Relaxed crystal structures

InV2O6 (C2/m), relaxed in HSE06:
{"group": "C2/m", "cell": {"a": 9.451, "b": 3.547, "c": 6.766, "beta": 114.32}, "sites": [["In", "2a", 0, 0, 0], ["V", "4i", 0.1837, 0, 0.6349], ["O", "4i", 0.0303, 0, 0.7022], ["O", "4i", 0.2951, 0, 0.4239], ["O", "4i", 0.3484, 0, 0.8849]]}

TiV2O4 (Fd-3m), relaxed in HSE06:
{"group": "Fd-3m", "origin": 2, "cell": {"a": 8.492}, "sites": [["Ti", "8a", 0.125, 0.125, 0.125], ["V", "16d", 0.5, 0.5, 0.5], ["O", "32e", 0.2494, 0.2494, 0.2494]]}

TiV2O4 (C2/m), relaxed in HSE06:
{"group": "C2/m", "cell": {"a": 9.593, "b": 3.018, "c": 5.189, "beta": 103.64}, "sites": [["Ti", "2a", 0, 0, 0], ["V", "4i", 0.7692, 0, 0.2631], ["O", "4i", 0.1361, 0, 0.3366], ["O", "4i", 0.3829, 0, 0.1106]]}

TiV2O4 (Fd-3m), relaxed in PBE0:
{"group": "Fd-3m", "origin": 2, "cell": {"a": 8.493}, "sites": [["Ti", "8a", 0.125, 0.125, 0.125], ["V", "16d", 0.5, 0.5, 0.5], ["O", "32e", 0.2493, 0.2493, 0.2493]]}

CaV3O5 (Cmcm), relaxed in HSE06:
{"group": "Cmcm", "cell": {"a": 3.041, "b": 9.879, "c": 12.441}, "sites": [["Ca", "4c", 0, 0.4779, 0.25], ["V", "4a", 0, 0, 0], ["V", "8f", 0, 0.2675, 0.6037], ["O", "4c", 0, 0.8068, 0.25], ["O", "8f", 0, 0.098, 0.1352], ["O", "8f", 0, 0.3704, 0.0501]]}

InV2O6 (Cm), relaxed in HSE06:
{"group": "Cm", "cell": {"a": 10.331, "b": 3.525, "c": 6.951, "beta": 99.65}, "sites": [["In", "2a", 0, 0, 0], ["V", "2a", 0.2454, 0, 0.6644], ["V", "2a", 0.7417, 0, 0.3071], ["O", "2a", 0.1116, 0, 0.7561], ["O", "2a", 0.2018, 0, 0.3812], ["O", "2a", 0.3784, 0, 0.8479], ["O", "2a", 0.5999, 0, 0.1061], ["O", "2a", 0.772, 0, 0.597], ["O", "2a", 0.8768, 0, 0.2131]]}

In3VO6 (Ia-3), relaxed in HSE06:
{"group": "Ia-3", "cell": {"a": 9.96}, "sites": [["V", "8b", 0.25, 0.25, 0.25], ["In", "24d", 0.4642, 0, 0.25], ["O", "48e", 0.3842, 0.1611, 0.3797]]}
